Relaxed crystal structures

TaV3C2 (Imma), relaxed in r2SCAN:
{"group": "Imma", "cell": {"a": 6.057, "b": 6.674, "c": 7.007}, "sites": [["Ta", "4e", 0, 0.25, 0.038], ["V", "4e", 0, 0.25, 0.4488], ["V", "8g", 0.25, 0.5492, 0.25], ["C", "4c", 0.25, 0.25, 0.25], ["C", "4e", 0, 0.25, 0.732]]}

V2Au4C (P-3m1), no spin, relaxed in r2SCAN:
{"group": "P-3m1", "cell": {"a": 2.939, "c": 13.715}, "sites": [["C", "1a", 0, 0, 0], ["V", "2d", "1/3", "2/3", 0.0773], ["Au", "2d", "1/3", "2/3", 0.7636], ["Au", "2d", "1/3", "2/3", 0.4126]]}
